Relaxed structures from a DFT study of S substituting for Ru at the Σ5 (210)[001] symmetric tilt grain boundary in CsCl-type RuAl

They can include metastable forms and reference structures, such as a clean host or a free molecule. Learned potentials proposed many of the starting structures, and made any amorphous part.

A periodic cell (Al102Ru101S), relaxed in r2SCAN with the first 36 atoms held:
204
Lattice="8.9491 0 0 0 13.3405 0 0 0 23.1187" pbc="T T T"
Al 1.492 8.792 0.239
Al 4.475 8.792 0.239
Al 7.458 8.792 0.239
Ru 0 10.866 0.193
Ru 2.983 10.866 0.193
Ru 5.966 10.866 0.193
Al 1.492 2.019 0.323
Al 4.475 2.019 0.323
Al 7.458 2.019 0.323
Ru 0 4.009 0.529
Ru 2.983 4.009 0.529
Ru 5.966 4.009 0.529
Al 1.492 5.805 1.626
Al 4.475 5.805 1.626
Al 7.458 5.805 1.626
Al 1.492 12.457 1.63
Al 4.475 12.457 1.63
Al 7.458 12.457 1.63
Ru 0 7.885 1.984
Ru 2.983 7.885 1.984
Ru 5.966 7.885 1.984
Al 1.492 3.628 21.249
Al 4.475 3.628 21.249
Al 7.458 3.628 21.249
Ru 0 8.159 21.508
Ru 2.983 8.159 21.508
Ru 5.966 8.159 21.508
Ru 0 1.497 21.608
Ru 2.983 1.497 21.608
Ru 5.966 1.497 21.608
Al 1.492 12.789 22.153
Al 4.475 12.789 22.153
Al 7.458 12.789 22.153
Ru 1.492 6.187 22.344
Ru 4.475 6.187 22.344
Ru 7.458 6.187 22.344
Ru -0.001 1.165 2.048
Ru 2.982 1.165 2.049
Ru 5.965 1.165 2.049
Al 1.488 3.218 2.711
Al 4.473 3.218 2.711
Al 7.456 3.219 2.711
Al 1.488 9.853 2.746
Al 4.472 9.852 2.748
Al 7.458 9.853 2.746
Ru 2.981 5.165 3.465
Ru 5.964 5.165 3.464
Ru 8.947 5.167 3.466
Ru 2.981 11.791 3.458
Ru 5.965 11.791 3.458
Ru 8.948 11.791 3.458
Al 1.488 0.491 4.087
Al 4.471 0.49 4.087
Al 7.455 0.49 4.087
Al 1.487 7.196 4.062
Al 4.472 7.196 4.063
Al 7.456 7.197 4.062
Ru 2.979 2.487 4.7
Ru 5.962 2.486 4.7
Ru 8.945 2.487 4.701
Ru 2.975 9.158 4.73
Ru 5.966 9.159 4.73
Ru 8.945 9.159 4.734
Al 1.484 4.457 5.447
Al 4.47 4.456 5.447
Al 7.455 4.457 5.448
Al 1.488 11.102 5.512
Al 4.469 11.102 5.505
Al 7.452 11.102 5.512
Ru 2.972 6.498 6.058
Ru 5.966 6.498 6.058
Ru 8.942 6.503 6.065
Ru 2.979 13.127 6.065
Ru 5.958 13.127 6.064
Ru 8.944 13.127 6.062
Al 1.483 1.809 6.69
Al 4.468 1.812 6.691
Al 7.454 1.809 6.69
Al 1.474 8.484 6.733
Al 4.47 8.477 6.703
Al 7.46 8.485 6.734
Ru 2.971 3.784 7.429
Ru 5.964 3.784 7.429
Ru 8.942 3.789 7.431
Ru 2.986 10.388 7.534
Ru 5.948 10.391 7.531
Ru 8.943 10.406 7.53
Al 1.471 5.82 7.983
Al 4.468 5.799 7.958
Al 7.461 5.82 7.984
Al 1.492 12.469 8.02
Al 4.466 12.471 8.025
Al 7.442 12.47 8.015
Ru 2.973 1.149 8.709
Ru 5.959 1.148 8.71
Ru 8.94 1.141 8.705
Ru 2.991 7.756 8.817
Ru 5.946 7.755 8.823
Ru 8.938 7.791 8.895
Al 4.467 3.046 9.446
Al 1.463 3.059 9.445
Al 7.466 3.06 9.445
Al 1.515 9.716 9.618
Al 7.414 9.717 9.608
Al 4.464 9.693 9.668
Ru 2.985 5.121 9.933
Ru 5.944 5.125 9.936
Ru 8.937 5.177 9.964
Ru 2.976 11.829 10.041
Ru 5.955 11.828 10.037
Ru 8.932 11.831 10.018
Al 1.483 0.522 10.576
Al 4.465 0.526 10.584
Al 7.445 0.522 10.578
Ru 1.597 7.097 10.816
Ru 4.463 7.094 10.802
Ru 7.33 7.106 10.841
Ru 2.971 2.442 11.724
Ru 5.956 2.447 11.725
Ru 8.936 2.4 11.701
Al 1.47 4.495 11.783
Al 4.458 4.511 11.8
Al 7.449 4.5 11.784
Ru 8.922 9.19 11.759
Al 1.446 11.299 11.843
Al 4.471 11.295 11.859
Al 7.464 11.276 11.856
Ru 2.937 9.341 12.107
Ru 5.955 9.314 12.11
Al 1.471 0.872 13.174
Al 4.477 0.896 13.176
Al 7.448 0.868 13.175
Al 4.408 7.55 13.192
Al 1.382 7.552 13.192
Al 7.496 7.568 13.253
Ru 8.925 5.435 13.511
Ru 2.94 5.475 13.522
Ru 5.956 5.48 13.516
Ru 8.934 12.128 13.608
Ru 2.981 12.201 13.551
Ru 5.96 12.171 13.574
Al 1.597 10.245 14.219
Al 1.49 3.454 14.294
Al 4.469 3.483 14.294
Al 7.429 3.464 14.291
Al 4.447 10.134 14.264
Al 7.36 10.148 14.258
Ru 2.976 1.529 15.01
Ru 5.962 1.528 15.014
Ru 8.938 1.524 15.006
Ru 5.893 8.166 15.033
Ru 2.84 8.187 15.066
S 0.362 8.367 15.491
Al 1.536 5.991 15.597
Al 4.446 6.102 15.599
Al 7.41 6.081 15.589
Al 1.483 12.832 15.643
Al 7.459 12.814 15.648
Al 4.478 12.85 15.635
Ru 0.036 10.703 16.232
Ru 2.995 4.128 16.294
Ru 5.953 4.151 16.285
Ru 8.933 4.166 16.26
Ru 5.957 10.835 16.258
Ru 2.995 10.871 16.271
Al 1.472 2.208 17.072
Al 4.479 2.202 17.085
Al 7.463 2.209 17.074
Al 4.461 8.895 17.05
Al 7.33 8.922 17.107
Al 1.691 8.982 17.263
Ru 0.035 6.939 17.493
Ru 2.978 0.203 17.632
Ru 5.971 0.196 17.631
Ru 8.947 0.155 17.62
Ru 2.978 6.82 17.609
Ru 5.968 6.84 17.574
Al 1.471 4.846 18.25
Al 7.473 4.862 18.244
Al 4.482 4.837 18.269
Al 1.499 11.525 18.277
Al 4.486 11.547 18.264
Al 7.456 11.511 18.255
Ru 8.941 9.546 19.008
Ru 2.977 2.943 19.108
Ru 5.975 2.943 19.107
Ru 8.945 2.936 19.096
Ru 3.055 9.572 19.106
Ru 5.942 9.556 19.053
Al 1.491 7.514 19.536
Al 4.488 7.482 19.529
Al 7.46 7.512 19.511
Al 1.487 0.86 19.59
Al 4.475 0.864 19.592
Al 7.462 0.858 19.589
Ru 8.946 5.575 20.329
Ru 0 12.177 20.287
Ru 2.985 12.179 20.292
Ru 5.973 12.18 20.288
Ru 2.98 5.546 20.364
Ru 5.974 5.549 20.362
Al 1.478 10.265 21.043
Al 7.467 10.263 21.039
Al 4.495 10.286 21.097

A slab (Al102Ru101S), relaxed in r2SCAN with the first 36 atoms held:
204
Lattice="8.9491 0 0 0 13.3405 0 0 0 34.93" pbc="T T F"
Al 1.495 3.651 14.6
Al 4.478 3.651 14.6
Al 7.461 3.651 14.6
Ru 0.003 8.196 14.879
Ru 2.986 8.196 14.879
Ru 5.969 8.196 14.879
Ru 0.003 1.522 14.97
Ru 2.986 1.522 14.97
Ru 5.969 1.522 14.97
Al 1.495 12.817 15.51
Al 4.478 12.817 15.51
Al 7.461 12.817 15.51
Ru 1.495 6.225 15.707
Ru 4.478 6.225 15.707
Ru 7.461 6.225 15.707
Ru 0.003 10.901 16.637
Ru 2.986 10.901 16.637
Ru 5.969 10.901 16.637
Al 1.495 8.833 16.731
Al 4.478 8.833 16.731
Al 7.461 8.833 16.731
Al 1.495 2.046 16.805
Al 4.478 2.046 16.805
Al 7.461 2.046 16.805
Ru 0.003 4.036 16.999
Ru 2.986 4.036 16.999
Ru 5.969 4.036 16.999
Al 1.495 5.83 18.106
Al 4.478 5.83 18.106
Al 7.461 5.83 18.106
Al 1.495 12.474 18.094
Al 4.478 12.474 18.094
Al 7.461 12.474 18.094
Ru 0.003 7.904 18.471
Ru 2.986 7.904 18.471
Ru 5.969 7.904 18.471
Al 1.495 0.7 6.539
Al 4.478 0.7 6.539
Al 7.46 0.7 6.539
Al 1.495 7.336 6.5
Al 4.478 7.336 6.5
Al 7.461 7.336 6.5
Ru 0.003 5.449 7.019
Ru 2.986 5.449 7.019
Ru 5.969 5.449 7.019
Ru 0.003 12.149 7.021
Ru 2.986 12.149 7.021
Ru 5.969 12.149 7.021
Al 1.495 3.527 7.737
Al 4.478 3.527 7.737
Al 7.461 3.527 7.737
Al 1.495 10.204 7.706
Al 4.478 10.204 7.706
Al 7.461 10.204 7.706
Ru 0.003 1.567 8.327
Ru 2.986 1.567 8.327
Ru 5.969 1.567 8.327
Ru 0.003 8.225 8.272
Ru 2.986 8.225 8.272
Ru 5.969 8.225 8.272
Al 1.495 6.178 9.001
Al 4.478 6.178 9.001
Al 7.461 6.178 9.001
Al 1.495 12.86 9.025
Al 4.478 12.86 9.025
Al 7.461 12.86 9.025
Ru 0.003 4.186 9.703
Ru 2.986 4.186 9.703
Ru 5.969 4.186 9.704
Ru 0.003 10.868 9.674
Ru 2.986 10.868 9.674
Ru 5.969 10.868 9.674
Al 1.495 8.878 10.322
Al 4.478 8.878 10.322
Al 7.461 8.878 10.322
Al 1.495 2.233 10.42
Al 4.478 2.233 10.42
Al 7.461 2.233 10.42
Ru 0.004 0.225 11
Ru 2.986 0.225 11
Ru 5.97 0.225 11
Ru 0.004 6.863 10.974
Ru 2.987 6.863 10.974
Ru 5.97 6.863 10.974
Al 1.495 4.878 11.649
Al 4.478 4.878 11.65
Al 7.461 4.878 11.65
Al 1.495 11.549 11.64
Al 4.478 11.549 11.64
Al 7.461 11.549 11.64
Ru 0.004 9.561 12.335
Ru 2.986 9.561 12.335
Ru 5.97 9.561 12.336
Ru 0.004 2.964 12.468
Ru 2.987 2.964 12.468
Ru 5.97 2.963 12.469
Al 1.495 7.555 12.891
Al 4.478 7.555 12.891
Al 7.461 7.555 12.891
Al 1.495 0.893 12.957
Al 4.478 0.893 12.957
Al 7.461 0.893 12.957
Ru 0.003 12.207 13.644
Ru 2.986 12.207 13.644
Ru 5.969 12.207 13.644
Ru 0.004 5.592 13.729
Ru 2.986 5.592 13.729
Ru 5.97 5.592 13.73
Al 1.495 10.282 14.361
Al 4.478 10.282 14.361
Al 7.461 10.282 14.361
Ru 0.004 1.19 18.537
Ru 2.986 1.19 18.537
Ru 5.969 1.19 18.535
Al 1.495 3.236 19.203
Al 4.479 3.237 19.203
Al 7.46 3.237 19.203
Al 1.495 9.87 19.238
Al 4.479 9.866 19.247
Al 7.46 9.866 19.247
Ru 0.003 5.185 19.943
Ru 2.988 5.185 19.943
Ru 5.97 5.189 19.95
Ru 0.003 11.817 19.915
Ru 2.987 11.816 19.914
Ru 5.97 11.817 19.916
Al 1.495 0.507 20.578
Al 4.477 0.507 20.577
Al 7.461 0.507 20.577
Al 1.495 7.206 20.556
Al 4.482 7.206 20.564
Al 7.457 7.206 20.563
Ru 0.002 2.507 21.201
Ru 2.988 2.507 21.201
Ru 5.97 2.506 21.202
Ru 0.009 9.171 21.212
Ru 2.981 9.171 21.212
Ru 5.969 9.167 21.22
Al 1.495 4.482 21.919
Al 4.477 4.485 21.927
Al 7.462 4.485 21.926
Al 4.482 11.148 21.935
Al 7.456 11.148 21.935
Al 1.495 11.151 21.932
Ru 0.002 6.511 22.561
Ru 2.988 6.511 22.561
Ru 5.97 6.515 22.602
Ru 0 13.151 22.564
Ru 2.989 13.152 22.565
Ru 5.97 13.152 22.568
Al 1.494 1.822 23.199
Al 4.475 1.827 23.2
Al 7.465 1.827 23.2
Al 1.495 8.497 23.22
Al 4.453 8.503 23.197
Al 7.487 8.504 23.198
Ru 0.012 3.818 23.91
Ru 2.978 3.818 23.91
Ru 5.97 3.83 23.914
Ru 5.969 10.443 23.935
Ru 2.991 10.47 23.918
Ru 8.948 10.471 23.919
Al 1.495 5.794 24.467
Al 4.434 5.816 24.534
Al 7.505 5.816 24.534
Al 1.495 12.474 24.558
Al 4.488 12.478 24.571
Al 7.451 12.478 24.571
Ru 0.012 1.117 25.192
Ru 2.978 1.117 25.192
Ru 5.969 1.15 25.187
Ru 0.017 7.781 25.33
Ru 2.973 7.781 25.33
Ru 5.97 7.8 25.291
Al 1.495 3.099 25.89
Al 4.407 3.094 25.852
Al 7.532 3.093 25.851
Al 4.452 9.844 25.905
Al 7.487 9.844 25.905
Al 1.495 9.9 25.861
Ru 5.97 5.044 26.457
Ru 0.075 5.267 26.64
Ru 2.914 5.268 26.64
Ru 5.97 11.859 26.649
Ru 0.014 11.874 26.655
Ru 2.976 11.874 26.656
S 1.495 7.244 27.078
Al 1.495 0.542 27.209
Al 4.497 0.513 27.172
Al 7.443 0.513 27.173
Ru 4.685 7.086 27.296
Ru 7.255 7.087 27.297
Ru 5.969 2.521 27.82
Ru 2.995 9.002 27.829
Ru 8.944 9.003 27.83
Ru 3.035 2.468 27.874
Ru 8.904 2.468 27.873
Ru 5.969 9.175 27.872
Al 4.478 4.436 28.372
Al 7.462 4.436 28.372
Al 1.495 10.929 28.409
Al 4.429 11.008 28.418
Al 7.511 11.007 28.418
Al 1.495 4.22 28.471

A slab (Al102Ru101S, net moment 0.3 μB), relaxed in r2SCAN with the first 36 atoms held:
204
Lattice="8.9491 0 0 0 13.3405 0 0 0 34.93" pbc="T T F"
Al 1.495 3.651 14.6
Al 4.478 3.651 14.6
Al 7.461 3.651 14.6
Ru 0.003 8.196 14.879
Ru 2.986 8.196 14.879
Ru 5.969 8.196 14.879
Ru 0.003 1.522 14.97
Ru 2.986 1.522 14.97
Ru 5.969 1.522 14.97
Al 1.495 12.817 15.51
Al 4.478 12.817 15.51
Al 7.461 12.817 15.51
Ru 1.495 6.225 15.707
Ru 4.478 6.225 15.707
Ru 7.461 6.225 15.707
Ru 0.003 10.901 16.637
Ru 2.986 10.901 16.637
Ru 5.969 10.901 16.637
Al 1.495 8.833 16.731
Al 4.478 8.833 16.731
Al 7.461 8.833 16.731
Al 1.495 2.046 16.805
Al 4.478 2.046 16.805
Al 7.461 2.046 16.805
Ru 0.003 4.036 16.999
Ru 2.986 4.036 16.999
Ru 5.969 4.036 16.999
Al 1.495 5.83 18.106
Al 4.478 5.83 18.106
Al 7.461 5.83 18.106
Al 1.495 12.474 18.094
Al 4.478 12.474 18.094
Al 7.461 12.474 18.094
Ru 0.003 7.904 18.471
Ru 2.986 7.904 18.471
Ru 5.969 7.904 18.471
Al 1.495 0.699 6.54
Al 4.478 0.699 6.54
Al 7.461 0.699 6.54
Al 1.495 7.336 6.501
Al 4.478 7.336 6.501
Al 7.461 7.336 6.501
Ru 0.003 5.449 7.019
Ru 2.986 5.449 7.019
Ru 5.969 5.449 7.019
Ru 0.003 12.149 7.021
Ru 2.986 12.149 7.021
Ru 5.969 12.149 7.021
Al 1.495 3.527 7.738
Al 4.478 3.527 7.738
Al 7.461 3.527 7.738
Al 1.495 10.203 7.706
Al 4.478 10.203 7.706
Al 7.461 10.203 7.706
Ru 0.003 1.567 8.327
Ru 2.986 1.567 8.327
Ru 5.969 1.567 8.327
Ru 0.003 8.224 8.272
Ru 2.986 8.224 8.272
Ru 5.969 8.224 8.272
Al 1.495 6.177 9.001
Al 4.478 6.177 9.001
Al 7.461 6.177 9.001
Al 1.495 12.86 9.025
Al 4.478 12.86 9.025
Al 7.461 12.86 9.025
Ru 0.003 4.186 9.704
Ru 2.986 4.186 9.704
Ru 5.969 4.186 9.704
Ru 0.003 10.868 9.674
Ru 2.986 10.868 9.674
Ru 5.969 10.868 9.674
Al 1.495 8.878 10.322
Al 4.478 8.878 10.322
Al 7.461 8.878 10.322
Al 1.495 2.233 10.421
Al 4.478 2.233 10.421
Al 7.461 2.233 10.421
Ru 0.004 0.225 11
Ru 2.987 0.225 11
Ru 5.97 0.225 11
Ru 0.004 6.862 10.974
Ru 2.987 6.862 10.974
Ru 5.97 6.862 10.974
Al 4.478 4.878 11.65
Al 7.461 4.878 11.65
Al 1.495 11.549 11.64
Al 4.478 11.549 11.64
Al 7.461 11.549 11.64
Al 1.495 4.878 11.65
Ru 0.004 9.56 12.336
Ru 2.987 9.561 12.336
Ru 5.97 9.561 12.336
Ru 0.004 2.963 12.469
Ru 2.987 2.963 12.469
Ru 5.97 2.963 12.469
Al 1.495 7.555 12.891
Al 4.478 7.555 12.891
Al 7.461 7.555 12.891
Al 1.495 0.892 12.957
Al 4.478 0.892 12.957
Al 7.461 0.892 12.957
Ru 0.003 12.207 13.645
Ru 2.986 12.207 13.645
Ru 5.969 12.207 13.645
Ru 0.004 5.592 13.73
Ru 2.986 5.592 13.73
Ru 5.97 5.592 13.73
Al 1.495 10.282 14.361
Al 4.478 10.282 14.361
Al 7.461 10.282 14.361
Ru 0.003 1.189 18.535
Ru 2.986 1.189 18.535
Ru 5.969 1.189 18.535
Al 1.496 3.24 19.199
Al 4.478 3.24 19.199
Al 7.461 3.24 19.199
Al 1.495 9.865 19.25
Al 7.459 9.866 19.248
Al 4.478 9.865 19.251
Ru 0.004 5.189 19.945
Ru 2.987 5.19 19.946
Ru 5.97 5.19 19.946
Ru 0.003 11.816 19.916
Ru 2.986 11.816 19.918
Ru 5.97 11.816 19.917
Al 1.494 0.504 20.58
Al 4.478 0.504 20.579
Al 7.46 0.504 20.579
Al 1.495 7.211 20.559
Al 4.48 7.209 20.563
Al 7.46 7.211 20.559
Ru 0.003 2.504 21.191
Ru 2.988 2.506 21.194
Ru 5.969 2.506 21.192
Ru 0.001 9.171 21.22
Ru 2.985 9.169 21.223
Ru 5.971 9.171 21.224
Al 1.497 4.485 21.919
Al 4.48 4.49 21.92
Al 7.459 4.484 21.918
Al 1.484 11.147 21.94
Al 4.478 11.147 21.937
Al 7.468 11.145 21.946
Ru 0.002 6.513 22.565
Ru 2.987 6.521 22.574
Ru 5.973 6.519 22.575
Ru 0 13.149 22.568
Ru 2.985 13.148 22.569
Ru 5.969 13.146 22.567
Al 1.493 1.825 23.187
Al 4.483 1.825 23.188
Al 7.46 1.823 23.188
Al 1.487 8.499 23.214
Al 4.485 8.5 23.223
Al 7.463 8.5 23.224
Ru 0.003 3.815 23.892
Ru 2.992 3.822 23.898
Ru 5.971 3.82 23.899
Ru 2.973 10.46 23.916
Ru 5.97 10.461 23.927
Ru 0.003 10.453 23.959
Al 1.492 5.815 24.493
Al 4.487 5.831 24.512
Al 7.463 5.82 24.503
Al 1.486 12.47 24.564
Al 4.484 12.469 24.574
Al 7.455 12.464 24.576
Ru 0.001 1.124 25.182
Ru 2.99 1.128 25.173
Ru 5.973 1.121 25.183
Ru 2.988 7.795 25.341
Ru 0.006 7.77 25.361
Ru 5.986 7.799 25.38
Al 1.499 3.075 25.839
Al 4.489 3.085 25.845
Al 7.463 3.083 25.847
Al 1.488 9.823 25.918
Al 7.447 9.833 25.901
Al 4.45 9.892 25.852
Ru 0.013 5.155 26.505
Ru 2.955 5.164 26.504
Ru 6.007 5.171 26.503
Ru 2.962 11.903 26.624
Ru 0.001 11.863 26.698
Ru 5.976 11.861 26.677
Al 4.486 0.539 27.179
Al 1.498 0.56 27.187
Al 7.453 0.553 27.193
Ru 4.463 7.065 27.307
Ru 1.509 7.158 27.331
Ru 7.563 7.131 27.374
Ru 0.007 2.531 27.847
Ru 3 2.532 27.842
Ru 5.966 2.538 27.857
Ru 3.067 9.13 27.854
Ru 5.863 9.142 27.93
Al 1.5 4.44 28.385
Al 4.479 4.468 28.367
Al 7.47 4.455 28.384
Al 1.485 10.906 28.369
Al 7.543 10.884 28.377
Al 4.427 11.125 28.426
S 7.597 8.421 29.218

A slab (Al102Ru101S, net moment 1.6 μB), relaxed in r2SCAN with the first 36 atoms held:
204
Lattice="8.9491 0 0 0 13.3405 0 0 0 34.93" pbc="T T F"
Al 1.495 3.651 14.6
Al 4.478 3.651 14.6
Al 7.461 3.651 14.6
Ru 0.003 8.196 14.879
Ru 2.986 8.196 14.879
Ru 5.969 8.196 14.879
Ru 0.003 1.522 14.97
Ru 2.986 1.522 14.97
Ru 5.969 1.522 14.97
Al 1.495 12.817 15.51
Al 4.478 12.817 15.51
Al 7.461 12.817 15.51
Ru 1.495 6.225 15.707
Ru 4.478 6.225 15.707
Ru 7.461 6.225 15.707
Ru 0.003 10.901 16.637
Ru 2.986 10.901 16.637
Ru 5.969 10.901 16.637
Al 1.495 8.833 16.731
Al 4.478 8.833 16.731
Al 7.461 8.833 16.731
Al 1.495 2.046 16.805
Al 4.478 2.046 16.805
Al 7.461 2.046 16.805
Ru 0.003 4.036 16.999
Ru 2.986 4.036 16.999
Ru 5.969 4.036 16.999
Al 1.495 5.83 18.106
Al 4.478 5.83 18.106
Al 7.461 5.83 18.106
Al 1.495 12.474 18.094
Al 4.478 12.474 18.094
Al 7.461 12.474 18.094
Ru 0.003 7.904 18.471
Ru 2.986 7.904 18.471
Ru 5.969 7.904 18.471
S 1.349 11.698 5.597
Al 1.483 7.336 6.485
Al 4.475 7.332 6.501
Al 7.464 7.331 6.494
Al 1.357 0.467 6.589
Al 7.452 0.608 6.599
Al 4.539 0.796 6.552
Ru 0.001 5.447 7.027
Ru 2.984 5.447 7.014
Ru 5.963 5.444 7.021
Ru 3.148 12.11 7.008
Ru 5.898 12.157 7.064
Al 1.464 10.216 7.615
Al 1.493 3.518 7.716
Al 4.465 3.509 7.737
Al 7.464 3.525 7.725
Al 4.513 10.108 7.742
Al 7.42 10.215 7.734
Ru 0.001 8.259 8.24
Ru 0.003 1.526 8.286
Ru 2.954 1.516 8.261
Ru 2.969 8.216 8.261
Ru 5.978 8.186 8.291
Ru 5.987 1.578 8.371
Al 1.49 6.177 8.997
Al 4.467 6.166 9.002
Al 7.469 6.17 9.005
Al 7.45 12.846 9.048
Al 1.508 12.877 9.092
Al 4.521 12.905 9.097
Ru 0.011 10.867 9.645
Ru 2.964 10.891 9.6
Ru 0.005 4.182 9.702
Ru 2.977 4.172 9.692
Ru 5.969 4.183 9.701
Ru 5.974 10.861 9.694
Al 1.502 8.87 10.31
Al 4.461 8.883 10.32
Al 7.462 8.866 10.322
Al 1.502 2.227 10.42
Al 4.466 2.23 10.413
Al 7.465 2.236 10.435
Ru 2.992 0.233 11.02
Ru 5.976 0.227 11.031
Ru 8.948 0.225 10.995
Ru 0.005 6.86 10.975
Ru 2.986 6.858 10.971
Ru 5.964 6.861 10.975
Al 1.498 4.875 11.647
Al 4.475 4.872 11.644
Al 7.458 4.877 11.647
Al 4.463 11.536 11.633
Al 7.464 11.548 11.649
Al 1.508 11.551 11.637
Ru 0.006 9.556 12.339
Ru 2.982 9.559 12.328
Ru 5.969 9.556 12.339
Ru 0.007 2.969 12.469
Ru 2.986 2.962 12.466
Ru 5.969 2.965 12.471
Al 1.498 7.554 12.889
Al 4.474 7.555 12.891
Al 7.459 7.554 12.889
Al 1.488 0.892 12.96
Al 4.479 0.898 12.97
Al 7.472 0.895 12.967
Ru 0.006 12.201 13.646
Ru 2.987 12.206 13.645
Ru 5.969 12.206 13.646
Ru 0.004 5.594 13.728
Ru 2.986 5.59 13.731
Ru 5.97 5.592 13.73
Al 1.497 10.281 14.36
Al 4.476 10.281 14.357
Al 7.46 10.283 14.362
Ru 0.004 1.187 18.533
Ru 2.986 1.187 18.533
Ru 5.97 1.187 18.533
Al 1.495 3.24 19.197
Al 4.478 3.24 19.198
Al 7.461 3.24 19.198
Al 1.495 9.863 19.255
Al 4.479 9.863 19.254
Al 7.46 9.864 19.253
Ru 0.004 5.19 19.943
Ru 2.987 5.19 19.944
Ru 5.97 5.19 19.943
Ru 0.004 11.813 19.919
Ru 2.987 11.814 19.919
Ru 5.969 11.814 19.918
Al 1.495 0.503 20.577
Al 4.478 0.504 20.577
Al 7.461 0.503 20.577
Al 1.495 7.21 20.563
Al 4.478 7.21 20.562
Al 7.461 7.21 20.562
Ru 0.004 2.505 21.188
Ru 2.986 2.505 21.188
Ru 5.97 2.505 21.188
Ru 0.002 9.169 21.229
Ru 2.989 9.168 21.229
Ru 5.97 9.168 21.23
Al 1.495 4.487 21.914
Al 4.479 4.487 21.914
Al 7.46 4.487 21.914
Al 1.495 11.144 21.946
Al 4.479 11.144 21.946
Al 7.46 11.144 21.946
Ru 0.002 6.516 22.575
Ru 2.988 6.516 22.575
Ru 5.97 6.516 22.573
Ru 0.004 13.147 22.566
Ru 2.986 13.147 22.566
Ru 5.969 13.147 22.566
Al 1.495 1.826 23.182
Al 4.48 1.826 23.181
Al 7.46 1.826 23.181
Al 1.495 8.498 23.219
Al 4.483 8.495 23.232
Al 7.457 8.495 23.232
Ru 0.001 3.82 23.885
Ru 2.988 3.82 23.885
Ru 5.969 3.822 23.887
Ru 0.003 10.452 23.942
Ru 2.987 10.452 23.942
Ru 5.97 10.453 23.944
Al 1.495 5.826 24.502
Al 4.482 5.831 24.51
Al 7.457 5.831 24.51
Al 1.495 12.465 24.57
Al 4.479 12.463 24.568
Al 7.461 12.463 24.568
Ru 0.001 1.12 25.17
Ru 2.99 1.12 25.169
Ru 5.97 1.118 25.172
Ru 0.014 7.796 25.362
Ru 2.977 7.796 25.362
Ru 5.97 7.791 25.381
Al 1.496 3.06 25.827
Al 4.489 3.071 25.835
Al 7.452 3.071 25.835
Al 1.496 9.877 25.922
Al 4.478 9.861 25.924
Al 7.463 9.861 25.924
Ru 0.008 5.103 26.472
Ru 2.982 5.103 26.472
Ru 5.97 5.135 26.498
Ru 0.001 11.91 26.662
Ru 2.992 11.91 26.662
Ru 5.971 11.903 26.663
Al 1.496 0.567 27.178
Al 4.482 0.569 27.184
Al 7.459 0.569 27.184
Ru 1.496 7.078 27.325
Ru 4.419 7.084 27.334
Ru 7.521 7.084 27.334
Ru 0.005 2.544 27.848
Ru 2.987 2.545 27.848
Ru 5.97 2.547 27.858
Ru 0.022 9.133 27.889
Ru 2.971 9.133 27.89
Ru 5.971 9.09 27.878
Al 1.496 4.474 28.375
Al 4.473 4.477 28.381
Al 7.468 4.476 28.381
Al 4.485 11.037 28.425
Al 7.456 11.037 28.426
Al 1.496 11.071 28.432
